Relaxed surfaces of SrCdInBi2 (R-3m)

Miller indices refer to the conventional cell with roughly a = 4.8 Å, c = 52.7 Å. A slab's termination, or an adsorbate's site, needn't be the most stable one. Unless it was free, the lattice is the bulk crystal's, which may come from another functional.

A (10-17) slab (12 Bi, 6 Cd, 6 In and 6 Sr atoms), relaxed in r2SCAN:
30
Lattice="4.7831 0 0 -2.3916 19.9497 0 0 0 24.8325" pbc="T T F"
Bi 0 13.042 8.173
Cd 2.392 11.469 8.411
Bi 2.392 3.881 8.747
Bi 0 17.817 8.664
Sr 2.392 15.39 8.816
In 0 2.125 8.891
Bi 2.392 8.64 8.914
Sr 0 6.292 9.185
In 2.392 19.314 9.408
Cd 0 10.009 9.974
Cd 0 13.45 11.125
In 2.392 4.186 11.756
Bi 2.392 14.959 12.087
Sr 0 17.433 12.221
Bi 0 0.05 12.349
Bi 0 5.852 12.483
Sr 2.392 8.418 12.612
Bi 0 10.892 12.745
In 2.392 1.715 13.077
Cd 2.392 12.401 13.708
Cd 2.392 15.842 14.858
In 0 6.537 15.424
Sr 2.392 19.559 15.647
In 0 3.776 15.942
Bi 0 17.211 15.918
Sr 0 10.461 16.016
Bi 2.392 2.021 16.085
Bi 2.392 8.034 16.169
Cd 0 14.382 16.422
Bi 2.392 12.809 16.66

A (10-14) slab (24 Bi, 12 Cd, 12 In and 12 Sr atoms), relaxed in r2SCAN with the first 24 atoms held:
60
Lattice="9.5662 0 0 0 18.3051 0 0 0 27.2477" pbc="T T F"
In 2.392 6.566 11.649
In 7.175 6.566 11.649
Bi 0 10.793 11.76
Bi 4.783 10.793 11.76
Cd 0 0.128 12.238
Cd 4.783 0.128 12.238
Sr 2.392 13.209 12.443
Sr 7.175 13.209 12.443
Bi 2.392 1.529 13.243
Bi 7.175 1.529 13.243
Bi 0 15.526 13.158
Bi 4.783 15.526 13.158
Sr 0 3.846 13.958
Sr 4.783 3.846 13.958
Cd 2.392 16.927 14.163
Cd 7.175 16.927 14.163
Bi 2.392 6.262 14.642
Bi 7.175 6.262 14.642
In 0 10.49 14.752
In 4.783 10.49 14.752
In 0 7.816 15.599
In 4.783 7.816 15.599
Bi 2.392 12.043 15.709
Bi 7.175 12.043 15.709
Bi 2.405 9.204 7.84
Bi 7.165 9.216 7.841
Sr 0.005 11.656 8.517
In 9.564 7.767 8.588
Sr 4.778 11.591 8.59
Bi 2.407 14.139 8.867
Bi 7.157 14.128 8.885
Cd 2.348 17.026 9.063
Cd 7.208 17.017 9.072
Bi 4.78 0.274 9.263
Bi 9.559 0.366 9.282
Sr 2.473 2.648 10.083
Sr 7.082 2.65 10.087
Cd 4.778 15.21 10.237
Bi 9.565 5.279 10.324
Cd 0.002 15.065 10.259
Bi 4.779 5.037 10.7
In 2.43 9.246 10.787
In 7.133 9.246 10.788
Cd 2.372 1.968 16.141
Cd 7.124 1.954 16.151
Sr 0.002 14.54 16.321
Sr 4.771 14.54 16.351
Bi 2.373 16.818 17.156
Bi 7.174 16.825 17.15
Cd 9.558 0.116 17.349
Cd 4.768 0.089 17.378
Bi 9.532 3.001 17.504
Bi 4.728 2.969 17.577
Sr 7.095 5.387 17.807
Sr 2.301 5.475 17.828
In 6.969 9.986 18.149
Bi 4.724 7.838 18.545
In 3.987 11.726 18.533
Bi 9.307 7.909 18.589
In 2.147 9.546 18.602

A (0001) slab (4 Bi, 2 Cd, 2 In and 2 Sr atoms), relaxed in r2SCAN:
10
Lattice="4.7831 0 0 -2.3916 4.1423 0 0 0 30.835" pbc="T T F"
Cd 0 0 7.991
Bi 0 2.762 8.592
Sr 2.392 1.381 10.733
Bi 0 0 12.827
In 0 2.762 14.014
In 0 2.762 16.821
Bi 2.392 1.381 18.008
Sr 0 0 20.102
Bi 0 2.762 22.243
Cd 2.392 1.381 22.844

A (1 0 -1 10) slab (16 Bi, 8 Cd, 8 In and 8 Sr atoms), relaxed in r2SCAN:
40
Lattice="4.7831 0 0 0 22.2536 0 0 0 27.4799" pbc="T T F"
Bi 2.392 12.571 7.525
Bi 2.392 7.617 7.848
Sr 0 9.981 8.14
Cd 0 6.092 8.338
In 0 13.655 8.726
Bi 0 3.348 9.176
In 2.392 19.172 9.552
Sr 2.392 1.016 9.924
Bi 0 20.903 9.892
Cd 2.392 4.833 10.064
Cd 2.392 8.434 10.717
Bi 0 15.069 11.233
In 2.392 16.883 11.259
Bi 0 10.119 11.444
Sr 2.392 12.525 11.363
Bi 2.392 6.083 12.715
Sr 0 3.594 12.764
In 0 21.591 12.818
Cd 0 7.715 13.224
Bi 2.392 1.106 13.321
Bi 2.392 17.699 14.159
Cd 0 11.091 14.256
Sr 0 15.211 14.716
In 0 19.468 14.661
Bi 2.392 12.723 14.765
Bi 0 8.687 16.036
Sr 2.392 6.28 16.117
In 2.392 1.922 16.221
Bi 0 3.736 16.247
Cd 2.392 10.372 16.763
Cd 2.392 13.973 17.416
Sr 2.392 17.789 17.555
Bi 0 20.157 17.588
In 2.392 21.887 17.927
Bi 0 15.458 18.304
In 0 5.15 18.754
Cd 0 12.714 19.141
Sr 0 8.825 19.34
Bi 2.392 11.189 19.632
Bi 2.392 6.235 19.954
